Relaxed structures: Fm-3m Cu(100) on Pbcn W2C(111)

8 cells of Cu(100) on 1 of W2C(111), with [010] along [10-1]; the film is strained by +0.5% and −4.3% in the plane and +2.4% along its normal. The learned potential PET-MAD placed the film on the substrate, for up to three pairs of terminations. DFT then relaxed up to 6 Å on each side of the interface, with the rest of the substrate held and the rest of the film rigid, and the same atoms of each slab alone.

The interface (16 C, 56 Cu and 32 W atoms), relaxed in r2SCAN+rVV10:
104
Lattice="7.0081 0 0 -3.1585 6.9942 0 0 0 38.4" pbc="T T F"
C 1.949 1.044 7.473
W 1.748 3.14 7.544
C 0.426 4.691 7.621
W 4.013 1.179 7.746
W -0.048 0.94 8.129
C 5.487 2.454 8.294
C 3.947 5.856 8.28
W -0.972 6.046 8.275
W 1.878 5.849 8.636
W 4.026 3.86 8.868
W -0.132 3.543 9.381
W 2.16 1.665 9.691
W 5.043 1.383 10.248
W 4.084 6.45 10.475
C 3.601 2.844 10.682
C 2.002 6.293 10.679
W -0.094 6.162 10.883
W 2.175 4.263 11.246
C 0.086 4.136 11.44
C 1.661 0.636 11.476
W 5.009 4.026 11.681
W 0.198 2.099 11.929
W 3.115 1.776 12.467
W 2.117 6.916 12.704
W -1.982 6.608 13.24
W 0.213 4.669 13.468
C -0.286 1.042 13.722
C -1.866 4.531 13.7
W 3.051 4.407 13.891
W 5.33 2.518 14.296
C 3.235 2.4 14.513
C 1.638 5.903 14.454
W 1.135 2.217 14.727
W 3.32 0.328 14.963
W 3.117 6.96 15.517
W -1.742 5.166 15.7
W 1.167 4.843 16.177
W 3.436 2.887 16.557
C 1.294 2.772 16.723
C -0.293 6.322 16.715
W -0.831 2.595 16.964
W 1.402 0.786 17.31
C 4.812 4.078 17.537
W 4.345 0.515 17.667
C 6.397 0.61 17.7
W 3.354 5.455 17.998
W -0.695 5.192 18.352
W 1.388 3.662 18.554
Cu 6.407 0.574 19.805
Cu 2.809 0.422 19.859
Cu 4.58 2.137 19.933
Cu 1.465 5.813 20.004
Cu 1.227 2.042 20.35
Cu 3.15 3.991 20.31
Cu -2.199 5.753 20.291
Cu -0.541 3.754 20.38
Cu 4.603 0.441 21.866
Cu -0.327 5.704 21.911
Cu -0.613 2.056 22.024
Cu 2.996 2.156 21.995
Cu 1.317 3.925 21.98
Cu 3.1 5.735 22.027
Cu 1.124 0.394 22.067
Cu 4.794 3.907 22.082
Cu 2.891 0.416 23.807
Cu 4.7 2.15 23.842
Cu 1.208 2.159 23.818
Cu -0.436 3.909 23.803
Cu 3.03 3.918 23.828
Cu -2.109 5.657 23.828
Cu 1.359 5.666 23.797
Cu 6.35 0.399 23.852
Cu 1.118 0.411 25.652
Cu 4.622 0.411 25.652
Cu -0.547 2.159 25.652
Cu 2.957 2.159 25.652
Cu 1.291 3.908 25.652
Cu 4.795 3.908 25.652
Cu -0.375 5.656 25.652
Cu 3.13 5.656 25.652
Cu 2.869 0.411 27.45
Cu 6.373 0.411 27.45
Cu 1.204 2.159 27.45
Cu 4.708 2.159 27.45
Cu -0.462 3.908 27.45
Cu 3.042 3.908 27.45
Cu -2.127 5.656 27.45
Cu 1.377 5.656 27.45
Cu 1.115 0.409 29.265
Cu 4.62 0.409 29.265
Cu -0.55 2.158 29.265
Cu 2.954 2.158 29.265
Cu 1.288 3.906 29.265
Cu 4.792 3.906 29.265
Cu -0.377 5.655 29.265
Cu 3.127 5.655 29.265
Cu 2.868 0.409 31.029
Cu 6.372 0.409 31.029
Cu 1.202 2.157 31.029
Cu 4.706 2.157 31.029
Cu -0.464 3.906 31.029
Cu 3.04 3.906 31.029
Cu -2.129 5.654 31.029
Cu 1.375 5.654 31.029

The strained slab of Fm-3m Cu(100) alone (56 Cu atoms), relaxed in r2SCAN+rVV10:
56
Lattice="7.0081 0 0 -3.1585 6.9942 0 0 0 24" pbc="T T F"
Cu 2.86 0.364 6.58
Cu 6.367 0.366 6.58
Cu 1.198 2.116 6.58
Cu 4.698 2.112 6.58
Cu -0.471 3.861 6.581
Cu 3.036 3.864 6.58
Cu -2.136 5.611 6.58
Cu 1.368 5.611 6.58
Cu 1.109 0.366 8.351
Cu 4.613 0.365 8.35
Cu -0.556 2.114 8.35
Cu 2.948 2.114 8.351
Cu 1.283 3.863 8.351
Cu 4.786 3.862 8.351
Cu -0.384 5.611 8.351
Cu 3.121 5.612 8.351
Cu 2.862 0.365 10.179
Cu 6.366 0.366 10.179
Cu 1.196 2.114 10.179
Cu 4.7 2.114 10.179
Cu -0.47 3.862 10.179
Cu 3.034 3.863 10.179
Cu -2.136 5.611 10.179
Cu 1.369 5.611 10.179
Cu 1.11 0.365 12.002
Cu 4.614 0.365 12.002
Cu -0.556 2.114 12.002
Cu 2.949 2.114 12.002
Cu 1.283 3.862 12.002
Cu 4.787 3.862 12.002
Cu -0.383 5.611 12.002
Cu 3.121 5.611 12.002
Cu 2.861 0.365 13.801
Cu 6.365 0.365 13.801
Cu 1.196 2.114 13.801
Cu 4.7 2.114 13.801
Cu -0.47 3.863 13.801
Cu 3.034 3.863 13.801
Cu -2.136 5.611 13.801
Cu 1.368 5.611 13.801
Cu 1.107 0.364 15.616
Cu 4.611 0.364 15.616
Cu -0.558 2.113 15.616
Cu 2.946 2.113 15.616
Cu 1.28 3.861 15.616
Cu 4.784 3.861 15.616
Cu -0.385 5.61 15.616
Cu 3.119 5.61 15.616
Cu 2.859 0.363 17.379
Cu 6.364 0.363 17.379
Cu 1.194 2.112 17.379
Cu 4.698 2.112 17.379
Cu -0.472 3.86 17.379
Cu 3.032 3.86 17.379
Cu -2.138 5.609 17.379
Cu 1.367 5.609 17.379

The interface (16 C, 56 Cu and 32 W atoms), relaxed in r2SCAN+rVV10:
104
Lattice="7.0081 0 0 -3.1585 6.9942 0 0 0 38.4" pbc="T T F"
W 2.164 1.686 7.361
W 4.957 1.338 7.872
C 3.628 2.968 7.908
C 2.015 6.231 7.891
W 4.041 6.448 8.092
W -0.004 6.199 8.467
C 0.04 4.157 8.695
W 2.134 4.277 8.662
C 1.646 0.659 8.966
W 4.998 4.066 9.035
W 0.145 2.177 9.255
W 3.134 1.812 9.916
W 2.156 6.933 10.111
W -1.972 6.616 10.689
W 0.239 4.709 10.898
C -0.252 1.104 11.1
C -1.85 4.551 11.094
W 3.066 4.438 11.305
W 5.336 2.534 11.666
C 3.243 2.419 11.919
C 1.658 5.897 11.898
W 1.146 2.286 12.111
W 3.36 0.355 12.37
W 6.273 0.038 12.902
W -1.733 5.177 13.139
W 1.189 4.874 13.649
W 3.397 2.941 13.917
C 1.295 2.797 14.116
C -0.268 6.316 14.14
W -0.803 2.666 14.336
W 1.482 0.792 14.728
C 6.401 0.665 14.945
C 4.815 4.121 14.936
W 4.302 0.519 15.17
W 3.354 5.587 15.353
W -0.716 5.26 15.909
W 1.406 3.463 16.092
W 4.393 3.074 16.739
W -0.444 1.131 17.002
C 2.892 4.579 17.067
C 4.498 1.067 17.296
W 2.418 0.934 17.429
W 1.403 6.024 17.66
C 0.917 2.337 17.953
W 4.328 5.769 18.049
C -0.62 5.921 18.069
W -0.503 3.791 18.267
W 2.409 3.498 18.685
Cu 0.665 0.457 20.119
Cu 4.316 0.458 20.124
Cu -0.697 5.797 20.143
Cu 4.511 3.945 20.16
Cu 2.725 5.678 20.169
Cu -0.961 2.161 20.314
Cu 2.57 1.958 20.534
Cu 0.804 3.889 20.559
Cu -2.513 5.678 22.02
Cu 5.985 0.385 22.076
Cu 4.349 2.12 22.134
Cu 2.721 3.914 22.058
Cu 1.013 5.699 22.098
Cu 2.455 0.311 22.185
Cu 0.772 2.079 22.179
Cu -0.913 3.917 22.169
Cu 2.567 2.13 23.935
Cu 0.922 3.898 23.91
Cu 4.383 3.89 23.939
Cu 2.746 5.633 23.915
Cu 0.707 0.363 23.965
Cu 4.239 0.384 23.958
Cu -0.942 2.137 23.963
Cu -0.778 5.614 23.963
Cu 2.477 0.382 25.773
Cu 5.981 0.382 25.773
Cu 0.811 2.131 25.773
Cu 4.315 2.131 25.773
Cu -0.855 3.879 25.773
Cu 2.649 3.879 25.773
Cu -2.52 5.628 25.773
Cu 0.984 5.628 25.773
Cu 0.724 0.382 27.572
Cu 4.228 0.382 27.572
Cu -0.942 2.131 27.572
Cu 2.562 2.131 27.572
Cu 0.896 3.88 27.572
Cu 4.401 3.88 27.572
Cu -0.769 5.628 27.572
Cu 2.735 5.628 27.572
Cu 2.474 0.381 29.387
Cu 5.978 0.381 29.387
Cu 0.808 2.13 29.387
Cu 4.312 2.13 29.387
Cu -0.858 3.878 29.387
Cu 2.647 3.878 29.387
Cu -2.523 5.627 29.387
Cu 0.981 5.627 29.387
Cu 0.722 0.38 31.151
Cu 4.226 0.38 31.151
Cu -0.944 2.129 31.151
Cu 2.56 2.129 31.151
Cu 0.895 3.877 31.151
Cu 4.399 3.877 31.151
Cu -0.771 5.626 31.151
Cu 2.733 5.626 31.151

The interface (16 C, 56 Cu and 32 W atoms), relaxed in r2SCAN+rVV10:
104
Lattice="7.0081 0 0 -3.1585 6.9942 0 0 0 38.4" pbc="T T F"
W -0.106 3.112 7.381
W 2.059 1.799 7.665
W 5.034 1.453 8.171
C 1.994 6.335 8.248
C 3.585 2.937 8.31
W 4.034 6.47 8.462
W -0.013 6.253 8.798
W 2.186 4.358 8.978
C 0.041 4.203 9.125
C 1.667 0.682 9.288
W 4.931 4.109 9.392
W 0.198 2.153 9.762
W 3.128 1.814 10.283
W 2.136 6.945 10.479
W -1.958 6.62 11.044
W 0.244 4.713 11.222
C -0.266 1.069 11.523
C -1.845 4.555 11.464
W 3.068 4.44 11.676
W 5.335 2.544 12.037
C 3.246 2.414 12.283
C 1.651 5.894 12.256
W 1.158 2.277 12.499
W 3.351 0.344 12.742
W 6.273 0.038 13.274
W -1.731 5.159 13.51
W 1.189 4.859 14.02
W 3.396 2.933 14.297
C 1.307 2.805 14.531
C -0.271 6.318 14.477
W -0.774 2.665 14.713
W 1.477 0.784 15.106
C 6.401 0.645 15.32
C 4.812 4.108 15.296
W 4.317 0.514 15.514
W 3.345 5.547 15.729
W -0.735 5.287 16.225
W 1.487 3.417 16.556
W 4.361 3.097 17.101
W -0.472 1.139 17.359
C 2.911 4.51 17.582
C 4.476 1.061 17.673
W 2.388 0.925 17.756
W 1.448 5.972 17.963
W 4.351 5.774 18.307
C -0.588 5.883 18.292
C 1.028 2.342 18.432
W -0.448 3.771 18.504
Cu 4.434 1.032 19.898
Cu 0.716 0.855 20.023
Cu 2.514 2.522 20.055
Cu -0.601 6.151 20.231
Cu 4.422 4.131 20.279
Cu 2.799 6.126 20.308
Cu 1.093 4.41 20.434
Cu -0.818 2.57 20.61
Cu 2.545 0.829 22
Cu -2.403 6.098 22
Cu 6.088 0.804 22.145
Cu 4.31 2.482 22.098
Cu 2.795 4.337 22.132
Cu -0.739 4.39 22.133
Cu 1.095 6.159 22.117
Cu 0.985 2.598 22.152
Cu 0.838 0.833 23.919
Cu 4.321 0.824 23.95
Cu -0.842 2.582 23.905
Cu 4.523 4.333 23.91
Cu 1.011 4.352 23.934
Cu -0.677 6.098 23.912
Cu 2.862 6.08 23.926
Cu 2.67 2.574 23.952
Cu 2.585 0.836 25.756
Cu 6.089 0.836 25.756
Cu 0.919 2.585 25.756
Cu 4.423 2.585 25.756
Cu -0.747 4.333 25.756
Cu 2.757 4.333 25.756
Cu -2.412 6.082 25.756
Cu 1.092 6.082 25.756
Cu 0.832 0.837 27.555
Cu 4.336 0.837 27.555
Cu -0.834 2.585 27.555
Cu 2.67 2.585 27.555
Cu 1.005 4.334 27.555
Cu 4.509 4.334 27.555
Cu -0.661 6.082 27.555
Cu 2.843 6.082 27.555
Cu 2.582 0.835 29.37
Cu 6.086 0.835 29.37
Cu 0.916 2.584 29.37
Cu 4.42 2.584 29.37
Cu -0.749 4.332 29.37
Cu 2.755 4.332 29.37
Cu -2.415 6.081 29.37
Cu 1.089 6.081 29.37
Cu 0.83 0.834 31.133
Cu 4.334 0.834 31.133
Cu -0.836 2.583 31.133
Cu 2.668 2.583 31.133
Cu 1.003 4.332 31.133
Cu 4.507 4.332 31.133
Cu -0.663 6.08 31.133
Cu 2.841 6.08 31.133

The slab of Pbcn W2C(111) alone (16 C and 32 W atoms), relaxed in r2SCAN+rVV10:
48
Lattice="7.0081 0 0 -3.1585 6.9942 0 0 0 25.6" pbc="T T F"
W -0.106 3.112 7.238
W 2.059 1.799 7.522
W 5.034 1.453 8.029
C 1.994 6.335 8.106
C 3.585 2.937 8.168
W 4.034 6.47 8.319
W -0.013 6.253 8.656
W 2.186 4.358 8.836
C 0.041 4.203 8.983
C 1.667 0.682 9.146
W 4.931 4.109 9.249
W 0.198 2.153 9.619
W 3.128 1.814 10.14
W 2.136 6.945 10.337
W -1.958 6.62 10.901
W 0.244 4.713 11.079
C -1.845 4.555 11.322
C -0.266 1.069 11.38
W 3.068 4.44 11.534
W 5.335 2.544 11.894
C 3.246 2.414 12.141
C 1.651 5.894 12.113
W 1.158 2.277 12.356
W 3.351 0.344 12.6
W 6.273 0.038 13.132
W -1.737 5.159 13.372
W 1.161 4.861 13.873
W 3.392 2.945 14.155
C -0.279 6.326 14.35
C 1.307 2.826 14.406
W -0.769 2.695 14.542
W 1.472 0.798 14.952
C 6.393 0.669 15.15
C 4.814 4.124 15.165
W 4.316 0.52 15.358
W 3.37 5.572 15.634
W -0.752 5.35 16.126
W 1.466 3.468 16.446
W 4.382 3.158 16.965
W -0.501 1.162 17.166
W 2.338 0.927 17.537
C 4.437 1.148 17.54
C 2.888 4.505 17.599
W 1.423 6.068 17.732
W 4.351 5.802 18.099
C 0.961 2.271 18.276
W -0.37 3.811 18.283
C -0.573 5.946 18.359
